Relaxed surfaces of SrPdIn (Pnma)

Miller indices refer to the conventional cell with roughly a = 7.6 Å, b = 4.6 Å, c = 8.6 Å. A slab's termination, or an adsorbate's site, needn't be the most stable one. Unless it was free, the lattice is the bulk crystal's, which may come from another functional.

A (010) slab (8 In, 8 Pd and 8 Sr atoms), relaxed in r2SCAN:
24
Lattice="7.6502 0 0 0 8.6103 0 0 0 22.2071" pbc="T T F"
In 2.779 0.615 7.697
In 6.604 3.69 7.697
Sr 3.49 5.665 7.652
Sr 7.315 7.251 7.652
Pd 5.449 1.189 7.928
Pd 1.624 3.116 7.928
Pd 5.921 5.393 9.837
Pd 2.096 7.523 9.837
In 1.077 4.857 9.966
In 4.902 8.058 9.966
Sr 0.229 1.531 10.052
Sr 4.055 2.774 10.052
In 2.748 0.552 12.242
In 6.573 3.753 12.242
Sr 3.596 5.836 12.155
Sr 7.421 7.079 12.155
Pd 5.555 1.088 12.37
Pd 1.729 3.218 12.37
Pd 6.027 5.494 14.279
Pd 2.201 7.421 14.279
In 1.046 4.921 14.511
In 4.871 7.995 14.511
Sr 0.335 1.36 14.556
Sr 4.16 2.946 14.556

A (010) slab with S added as an adsorbate (8 In, 8 Pd, 1 S and 8 Sr atoms), relaxed in r2SCAN with the first 12 atoms held:
25
Lattice="7.6502 0 0 0 8.6103 0 0 0 22.2071" pbc="T T F"
In 2.779 0.615 6.447
In 6.604 3.69 6.447
Sr 3.49 5.665 6.402
Sr 7.315 7.251 6.402
Pd 5.449 1.189 6.678
Pd 1.624 3.116 6.678
Pd 5.921 5.393 8.587
Pd 2.096 7.523 8.587
In 1.077 4.857 8.716
In 4.902 8.058 8.716
Sr 0.229 1.531 8.802
Sr 4.055 2.774 8.802
Sr 3.587 5.816 10.865
Sr 7.433 7.055 10.902
In 2.758 0.581 10.992
Pd 1.681 3.19 11.029
Pd 5.553 1.113 11.116
In 6.573 3.704 11.079
Pd 5.899 5.542 12.971
Pd 2.25 7.375 12.971
In 4.85 8.059 13.207
In 0.924 5.029 13.323
Sr 0.389 1.194 13.478
Sr 4.06 2.982 13.492
S 1.615 3.257 14.931

A (010) slab with S added as an adsorbate (8 In, 8 Pd, 1 S and 8 Sr atoms), relaxed in r2SCAN with the first 12 atoms held:
25
Lattice="7.6502 0 0 0 8.6103 0 0 0 22.2071" pbc="T T F"
In 2.779 0.615 6.447
In 6.604 3.69 6.447
Sr 3.49 5.665 6.402
Sr 7.315 7.251 6.402
Pd 5.449 1.189 6.678
Pd 1.624 3.116 6.678
Pd 5.921 5.393 8.587
Pd 2.096 7.523 8.587
In 1.077 4.857 8.716
In 4.902 8.058 8.716
Sr 0.229 1.531 8.802
Sr 4.055 2.774 8.802
Sr 3.587 5.788 10.924
Sr 7.457 7.111 10.907
In 2.766 0.592 11.021
In 6.604 3.8 10.956
Pd 5.575 1.158 11.074
Pd 1.708 3.217 11.138
Pd 2.233 7.424 13.022
Pd 6.03 5.495 13.107
In 4.924 7.963 13.115
In 1.151 4.91 13.278
Sr 0.321 1.382 13.425
Sr 4.346 2.889 13.474
S 6.876 3.723 14.67

A (010) slab (8 In, 8 Pd and 8 Sr atoms), relaxed in HSE06+D4 with the first 12 atoms held:
24
Lattice="7.6502 0 0 0 8.6103 0 0 0 22.2071" pbc="T T F"
In 2.779 0.615 6.447
In 6.604 3.69 6.447
Sr 3.49 5.665 6.402
Sr 7.315 7.251 6.402
Pd 5.449 1.189 6.678
Pd 1.624 3.116 6.678
Pd 5.921 5.393 8.587
Pd 2.096 7.523 8.587
In 1.077 4.857 8.716
In 4.902 8.058 8.716
Sr 0.229 1.531 8.802
Sr 4.055 2.774 8.802
In 2.753 0.536 10.936
In 6.579 3.769 10.936
Sr 3.601 5.817 10.86
Sr 7.426 7.099 10.86
Pd 5.572 1.107 11.074
Pd 1.747 3.198 11.074
Pd 6.034 5.499 12.982
Pd 2.209 7.416 12.982
In 1.066 4.921 13.183
In 4.891 7.994 13.183
Sr 0.362 1.362 13.252
Sr 4.187 2.943 13.252

A (010) slab with S added as an adsorbate (8 In, 8 Pd, 1 S and 8 Sr atoms), relaxed in HSE06+D4 with the first 12 atoms held:
25
Lattice="7.6502 0 0 0 8.6103 0 0 0 22.2071" pbc="T T F"
In 2.779 0.615 6.447
In 6.604 3.69 6.447
Sr 3.49 5.665 6.402
Sr 7.315 7.251 6.402
Pd 5.449 1.189 6.678
Pd 1.624 3.116 6.678
Pd 5.921 5.393 8.587
Pd 2.096 7.523 8.587
In 1.077 4.857 8.716
In 4.902 8.058 8.716
Sr 0.229 1.531 8.802
Sr 4.055 2.774 8.802
In 6.602 3.81 10.906
Sr 3.579 5.761 10.888
Sr 7.454 7.116 10.872
In 2.771 0.566 10.962
Pd 5.592 1.177 11.026
Pd 1.714 3.187 11.088
Pd 2.226 7.396 12.977
In 4.931 7.952 13.034
Pd 6.022 5.489 13.07
In 1.148 4.887 13.222
Sr 0.339 1.351 13.391
Sr 4.352 2.888 13.405
S 6.889 3.69 14.575
